Relaxed structures from a DFT study of interstitial H near the interface of SiO2 on Si(111)

They can include metastable forms and reference structures, such as a clean host or a free molecule. Learned potentials proposed many of the starting structures, and made any amorphous part.

A periodic cell (H13O170Si364, charge -1), relaxed in HSE06:
547
Lattice="11.5491 13.3358 0 -11.5491 13.3358 0 -0.2515 0.7446 30.4363" pbc="T T T"
Si -2.007 3.628 0.547
Si -1.992 16.97 0.508
Si -3.916 13.569 0.636
Si -0.09 0.3 0.684
Si 1.98 3.475 0.726
Si 0.03 6.908 0.735
Si -5.944 10.342 0.682
Si -1.962 10.267 0.684
Si 1.855 10.288 0.736
Si 5.611 10.341 0.69
Si -0.105 13.634 0.686
Si 7.621 13.556 0.656
Si 1.965 16.8 0.744
Si 0.023 20.246 0.72
Si 3.754 20.287 0.728
Si -1.955 23.619 0.676
Si 1.857 23.626 0.73
Si 3.749 6.95 0.752
Si -7.758 13.749 0.764
Si 3.786 13.739 0.792
Si 5.681 16.945 0.834
Si -5.863 16.953 0.829
Si -3.929 6.865 0.855
Si -3.926 20.205 0.868
Si -0.072 2.526 1.42
Si -3.959 9.179 1.357
Si 7.601 9.185 1.357
Si -9.683 12.537 1.432
Si 1.854 12.535 1.438
Si -3.882 15.823 1.387
Si 7.655 15.811 1.407
Si -0.085 15.858 1.431
Si 1.899 5.731 1.495
Si -1.935 5.81 1.481
Si -0.053 9.145 1.495
Si -7.791 9.166 1.527
Si 3.758 9.169 1.533
Si -5.86 12.542 1.475
Si -1.998 12.485 1.475
Si 5.683 12.533 1.502
Si 9.558 12.495 1.475
Si -1.932 19.141 1.476
Si 1.898 19.07 1.474
Si -0.052 22.484 1.485
Si -5.886 19.17 1.588
Si 5.661 19.167 1.58
Si 3.827 15.849 1.762
Si -7.716 15.851 1.751
Si -0.069 2.504 3.804
Si -1.96 5.805 3.836
Si -0.068 9.146 3.844
Si -3.932 9.165 3.757
Si 7.623 9.168 3.757
Si -9.693 12.507 3.806
Si -5.851 12.507 3.836
Si -1.997 12.488 3.829
Si 1.85 12.507 3.812
Si 9.557 12.491 3.829
Si -3.893 15.819 3.778
Si -0.074 15.839 3.811
Si 7.651 15.814 3.792
Si -1.958 19.139 3.832
Si 1.874 19.119 3.841
Si -0.068 22.483 3.836
Si 1.875 5.779 3.855
Si -7.772 9.159 3.869
Si 3.779 9.16 3.874
Si 5.697 12.503 3.856
Si -5.863 19.165 3.917
Si 5.684 19.166 3.911
Si -7.751 15.829 4.039
Si 3.795 15.83 4.05
Si -3.906 4.705 4.597
Si -0.056 4.699 4.648
Si -2.011 8.045 4.593
Si 1.856 8.02 4.616
Si -5.834 8.065 4.636
Si 5.72 8.067 4.636
Si -7.777 11.394 4.626
Si -3.925 11.373 4.599
Si -0.067 11.38 4.608
Si 3.767 11.392 4.635
Si 7.63 11.373 4.604
Si -1.987 14.713 4.609
Si 9.567 14.714 4.608
Si -3.903 18.04 4.598
Si -0.053 18.038 4.646
Si -2.008 21.38 4.59
Si 1.854 21.357 4.612
Si -0.062 24.715 4.603
Si 3.783 4.725 4.729
Si -9.718 14.707 4.655
Si -5.795 14.708 4.662
Si 1.827 14.707 4.659
Si 5.749 14.707 4.674
Si 3.78 18.065 4.727
Si -3.907 4.71 6.957
Si -0.061 4.703 6.995
Si -2.003 8.042 6.964
Si 1.858 8.027 6.968
Si -5.836 8.056 6.992
Si 5.717 8.056 6.991
Si -7.775 11.382 6.988
Si -3.919 11.365 6.964
Si -0.074 11.375 6.966
Si 3.773 11.381 6.994
Si 7.635 11.365 6.966
Si -9.713 14.698 7.012
Si -5.817 14.699 7.008
Si -1.994 14.708 6.971
Si 1.834 14.699 7.015
Si 5.732 14.699 7.016
Si 9.559 14.708 6.971
Si -3.906 18.045 6.958
Si -0.06 18.041 6.995
Si -2.001 21.376 6.963
Si 1.856 21.365 6.966
Si -0.071 24.709 6.962
Si 3.784 4.714 7.054
Si 3.782 18.053 7.052
Si 1.842 10.25 7.748
Si 1.845 23.587 7.749
Si -0.086 0.247 7.785
Si -1.993 3.596 7.753
Si 1.853 3.59 7.79
Si -3.919 6.929 7.77
Si -0.07 6.933 7.758
Si 3.789 6.944 7.78
Si -5.844 10.275 7.777
Si -1.993 10.262 7.762
Si 5.708 10.275 7.774
Si -7.765 13.602 7.783
Si -3.903 13.579 7.773
Si -0.09 13.584 7.787
Si 3.783 13.602 7.786
Si 7.65 13.579 7.773
Si -5.817 16.93 7.763
Si -1.993 16.932 7.754
Si 1.852 16.927 7.792
Si 5.73 16.934 7.761
Si -3.917 20.264 7.773
Si -0.069 20.27 7.761
Si 3.784 20.282 7.782
Si -1.989 23.596 7.762
Si -1.994 3.597 10.101
Si 1.855 3.59 10.135
Si -3.922 6.93 10.134
Si -0.059 6.93 10.117
Si 3.788 6.927 10.126
Si 1.832 10.237 10.101
Si -5.846 10.268 10.135
Si -1.993 10.263 10.129
Si 5.709 10.267 10.131
Si -3.916 13.575 10.125
Si -0.097 13.58 10.144
Si 7.636 13.574 10.123
Si 11.455 13.576 10.142
Si -5.812 16.926 10.107
Si -1.995 16.935 10.102
Si 1.853 16.927 10.137
Si 5.737 16.93 10.103
Si -3.919 20.264 10.139
Si -0.06 20.267 10.122
Si 3.781 20.265 10.129
Si -1.988 23.597 10.13
Si 1.834 23.575 10.105
Si -7.77 13.597 10.15
Si 3.78 13.598 10.15
Si -0.084 2.477 10.884
Si -1.982 5.824 10.886
Si 1.867 5.813 10.913
Si -0.085 9.136 10.943
Si -7.783 9.152 10.891
Si -3.913 9.16 10.915
Si 3.77 9.153 10.878
Si -9.707 12.455 10.886
Si -5.841 12.482 10.941
Si 1.841 12.453 10.877
Si 5.711 12.481 10.935
Si -7.743 15.846 10.889
Si -3.897 15.797 10.893
Si -0.087 15.817 10.889
Si 3.808 15.848 10.884
Si 7.652 15.797 10.888
Si -5.847 19.135 10.915
Si 1.863 19.148 10.922
Si 5.698 19.14 10.909
Si -1.981 19.158 10.895
Si -3.908 22.495 10.919
Si -2.019 12.474 10.962
Si 9.534 12.472 10.962
Si -0.082 22.474 10.95
Si -0.08 2.475 13.224
Si -1.968 5.824 13.234
Si 3.762 9.146 13.216
Si -9.721 12.435 13.232
Si 1.828 12.434 13.219
Si -3.881 15.788 13.242
Si -0.084 15.816 13.229
Si 7.665 15.789 13.235
Si -7.729 15.87 13.234
Si 3.823 15.873 13.227
Si -1.965 19.158 13.243
Si 3.754 22.478 13.234
Si 1.878 5.807 13.274
Si -0.102 9.122 13.32
Si -3.912 9.159 13.276
Si -5.849 12.481 13.309
Si -2.047 12.48 13.335
Si 5.704 12.479 13.301
Si 9.505 12.477 13.335
Si -5.852 19.119 13.275
Si 1.868 19.14 13.285
Si 5.689 19.126 13.266
Si -3.904 22.494 13.281
Si -0.098 22.46 13.33
Si -9.659 14.699 13.837
Si 1.891 14.7 13.812
Si 5.699 8.035 13.937
Si 7.663 18.024 13.934
Si -0.054 4.691 14.018
Si -5.854 8.036 13.95
Si -7.787 11.349 14.036
Si 3.763 11.351 14.022
Si -5.83 14.736 14.032
Si 5.72 14.732 14.021
Si -3.877 18.018 13.956
Si -0.059 18.025 14.049
Si -2.04 8.005 14.135
Si 1.866 8.026 14.05
Si -0.121 11.361 14.061
Si -1.97 14.714 14.128
Si 9.578 14.713 14.114
Si -2.03 21.339 14.145
Si 1.858 21.355 14.075
Si -0.12 24.699 14.08
Si -3.961 11.346 14.183
Si 7.591 11.347 14.186
Si -7.775 18.056 14.182
Si 3.773 18.058 14.177
Si -9.616 14.673 16.119
Si 1.931 14.674 16.087
Si 5.699 8.03 16.248
Si 7.684 17.983 16.248
Si -5.864 8.031 16.266
Si -3.836 17.977 16.274
Si -0.026 4.691 16.364
Si 1.876 8.021 16.404
Si -7.83 11.33 16.384
Si -0.184 11.349 16.415
Si 3.723 11.334 16.367
Si -5.829 14.75 16.376
Si 5.715 14.736 16.364
Si -0.034 18.024 16.402
Si 1.85 21.341 16.435
Si -0.183 24.69 16.441
Si -2.083 7.934 16.533
Si -1.934 14.727 16.522
Si 9.612 14.731 16.506
Si -2.063 21.269 16.543
Si -4.011 11.32 16.599
Si 7.545 11.323 16.606
Si -7.772 18.061 16.624
Si 3.774 18.065 16.615
Si -7.746 13.576 17.028
Si 0.091 13.606 17.046
Si 3.792 13.578 17.013
Si 1.821 3.444 17.145
Si 1.75 10.259 17.094
Si -11.466 13.616 17.072
Si 1.831 16.773 17.129
Si 1.747 23.583 17.115
Si -1.943 3.665 17.233
Si -4.112 6.774 17.168
Si -0.046 6.904 17.155
Si -3.935 13.628 17.161
Si 7.616 13.636 17.167
Si -5.74 16.986 17.18
Si 5.794 16.967 17.156
Si -4.088 20.121 17.151
Si -0.059 20.222 17.243
Si 3.861 7.042 17.29
Si -6.001 10.147 17.271
Si 5.552 10.147 17.251
Si -2.071 10.157 17.309
Si -1.929 16.98 17.311
Si 3.846 20.381 17.31
Si -2.069 23.487 17.327
H -7.813 13.62 18.506
H 3.726 13.628 18.491
O -10.972 13.792 18.645
O 0.647 13.758 18.592
O 1.534 2.994 18.721
O -4.654 6.446 18.715
O 1.601 10.283 18.721
O 1.598 16.3 18.698
O -4.611 19.83 18.703
O 1.597 23.596 18.742
O -4.133 13.837 18.777
O 7.444 13.874 18.787
O 6.12 17.204 18.764
O -5.411 17.255 18.78
O -1.856 3.893 18.871
O 4.165 7.432 18.885
O -6.317 9.848 18.881
O 5.239 9.848 18.86
O -1.826 17.167 18.941
O 4.143 20.777 18.907
O -2.025 9.957 18.953
O -2.032 23.271 18.973
Si 0.144 6.773 19.483
Si 1.242 14.947 19.525
Si -10.326 14.972 19.553
Si 0.224 20.053 19.586
Si -4.947 18.545 19.665
Si 6.529 18.494 19.665
Si 4.542 8.724 19.829
H 1.381 19.162 19.824
H 1.163 5.772 19.867
Si -7.017 8.729 19.854
O -1.328 6.252 20.018
O 0.6 8.227 20.076
Si 1.599 9.508 20.132
O -3.599 11.671 20.107
O 7.987 11.693 20.082
Si -3.486 13.281 20.137
O 0.613 21.553 20.144
Si -2.058 4.805 20.207
Si 8.011 13.298 20.169
O -1.951 13.716 20.231
O -1.124 19.38 20.23
Si 1.591 22.85 20.169
O 2.568 14.428 20.286
O -8.974 14.465 20.275
Si -2.659 10.39 20.38
O 9.508 13.832 20.397
Si -1.998 17.986 20.366
Si -2.66 23.728 20.393
O -3.649 4.892 20.477
O 3.132 9.156 20.473
O -3.591 18.278 20.471
O 3.131 22.514 20.517
O 0.129 15.238 20.627
O 0.139 1.907 20.711
O 5.27 18.686 20.677
O -6.184 18.789 20.691
O -6.031 8.515 21.139
O 5.516 8.545 21.126
O -3.573 9.246 21.055
O -3.584 22.615 21.099
O 1.1 23.941 21.242
O 1.116 10.536 21.253
O -1.497 10.712 21.428
O 7.116 13.789 21.38
O -4.299 13.858 21.368
Si -0.875 14.199 21.36
Si 10.656 14.24 21.447
O -1.503 24.075 21.438
O -1.425 4.146 21.518
O -6.735 14.769 21.557
O 4.726 14.809 21.612
Si -8.329 14.84 21.703
Si 3.121 14.815 21.747
O -1.612 17.18 21.662
O -0.04 12.859 21.769
O -0.129 26.236 21.908
Si -0.1 11.278 21.989
Si -0.119 24.625 22.025
Si -4.847 9.182 22.051
Si 6.66 9.241 22.061
O -8.794 16.335 22.131
O 2.575 16.269 22.201
Si 5.095 18.833 22.286
Si -6.303 18.935 22.298
Si -5.437 14.287 22.385
Si 6.001 14.254 22.407
O 6.266 10.737 22.544
O 1.405 6.854 22.59
O -5.239 10.652 22.606
O -1.525 14.907 22.603
O 1.184 19.915 22.598
O 10.073 15.124 22.679
O 6.525 19.465 22.679
O -4.891 19.583 22.72
O 3.79 19.699 22.739
O 3.96 6.494 22.755
O -8.861 13.818 22.849
Si -1.092 3.362 22.876
O 2.66 13.739 22.872
H 0.305 19.652 22.893
H 0.644 7.298 22.962
O 5.074 17.437 23.099
O -6.338 17.526 23.082
O 0.453 3.482 23.234
Si -1.357 16.534 23.211
O -5.872 13.052 23.305
O -4.853 15.433 23.335
O 6.64 15.387 23.348
O -4.461 8.417 23.444
O 5.563 13.052 23.364
O 0.272 16.531 23.445
Si 2.02 3.433 23.512
O -0.001 10.873 23.54
O -4.59 21.896 23.514
Si 2.577 6.385 23.605
Si 1.828 16.633 23.614
Si 2.403 19.559 23.603
O 0 24.224 23.568
Si -5.479 11.614 23.877
Si 6.016 11.609 23.881
O -1.599 18.138 23.932
Si -4.567 6.905 24
O -1.847 4.035 24.12
O 2.479 4.85 24.062
Si 5.99 16.618 24.139
Si -5.388 16.724 24.117
Si -4.594 20.38 24.083
O 2.319 18.059 24.153
Si 2.268 13.996 24.429
Si -9.257 14.089 24.403
H -2.121 15.992 24.382
O -3.155 6.337 24.592
O 0.754 13.533 24.671
O -10.781 13.656 24.658
O 2.359 15.569 24.719
O -9.169 15.678 24.651
O -4.141 17.553 24.677
O 4.81 11.042 24.785
O -6.722 11.121 24.776
O 7.214 17.422 24.786
O -3.221 19.948 24.807
O -4.196 11.746 24.869
O 7.317 11.759 24.853
H -1.712 13.098 24.899
H 9.878 13.136 24.881
O 2.306 24.251 24.935
Si -2.914 4.781 25.044
O 2.377 7.181 25.011
Si 0.696 10.585 24.953
O 2.286 10.842 24.959
Si -2.757 18.373 24.99
O 2.283 20.461 24.957
Si 0.725 23.954 24.972
O -5.843 20.031 25.086
O 5.78 19.987 25.073
O 0.551 9.018 25.284
O -6.343 16.265 25.347
O 0.57 22.407 25.327
O 3.3 13.206 25.386
O -8.241 13.288 25.366
O 5.061 16.152 25.373
Si 3.535 11.625 25.588
Si -7.998 11.702 25.57
Si -0.452 13.052 25.63
Si -0.413 26.448 25.622
O -0.016 11.53 26.049
Si 1.458 7.954 26.088
Si 1.43 21.264 26.062
O 0.037 24.942 26.052
Si 7.521 11.974 26.446
Si -4.004 11.992 26.457
O -2.468 4.667 26.598
O -2.374 18.072 26.559
Si 5.729 19.603 26.648
Si -5.851 19.652 26.662
O -4.022 13.557 26.844
O -2.611 11.31 26.924
O 8.926 11.309 26.904
O 7.494 13.536 26.851
O 10.987 14.023 26.936
Si -6.386 16.632 26.914
Si 5.096 16.58 26.927
O 0.3 20.483 26.947
O 0.341 7.138 26.961
O -0.565 13.954 26.957
O 5.795 18.038 27.02
O -5.699 18.094 27.047
O -4.507 7.012 27.179
O 2.45 8.602 27.197
O 3.755 11.401 27.179
O -7.784 11.466 27.16
O -4.594 20.474 27.205
O 2.46 21.885 27.154
O 4.311 6.772 27.327
O 6.352 11.237 27.251
O -5.184 11.274 27.266
O 4.366 20.118 27.306
O 3.642 16.65 27.597
O -7.864 16.671 27.554
O -5.603 15.497 27.743
O -3.05 15.81 27.719
O -0.616 3.192 27.813
O -0.92 9.374 27.809
O 5.926 15.477 27.752
O 8.495 15.748 27.769
O -0.592 16.498 27.771
Si -2.094 17.098 27.81
O -0.933 22.733 27.809
Si -2.139 3.724 27.875
Si -4.203 14.733 27.934
O -9.963 15.18 27.908
Si -0.008 1.707 28.037
Si 3.727 8.082 28.042
O -6.676 9.234 27.98
O 4.878 9.207 28.048
Si -6.537 10.838 27.983
Si 5.015 10.81 28.003
Si 7.311 14.694 27.958
Si -0.027 15.006 28.032
O 1.574 15.107 27.954
Si 3.747 21.419 28.005
O -2.076 7.052 28.102
Si -0.639 7.789 28.08
Si -2.239 10.274 28.098
O -2.12 20.428 28.086
Si -0.672 21.141 28.064
Si -2.244 23.639 28.107
O -3.478 9.236 28.25
Si -3.573 7.627 28.301
Si -3.607 21.012 28.317
O -3.487 22.621 28.321
Si -8.816 16.017 28.671
Si 2.699 15.975 28.705
O -2.358 4.426 29.326
O -2.296 17.775 29.289
O -4.154 14.134 29.435
O -0.42 1.107 29.479
O 0.011 7.613 29.541
O -2.078 11.091 29.479
O -6.488 11.327 29.513
O 5.083 11.339 29.52
O 7.349 14.096 29.456
O -0.471 14.446 29.486
O -0.018 20.951 29.525
O 3.374 21.067 29.526
O -2.06 24.482 29.471
O 2.049 3.864 29.569
O 3.337 7.717 29.554
O -8.025 14.944 29.606
O 3.526 14.925 29.635
O 2.011 17.161 29.593
O -4.258 7.234 29.692
H 1.622 10.986 29.682
O -4.265 20.574 29.708
H 1.626 24.324 29.675
H -6.28 17.72 29.787
H 5.273 17.7 29.791
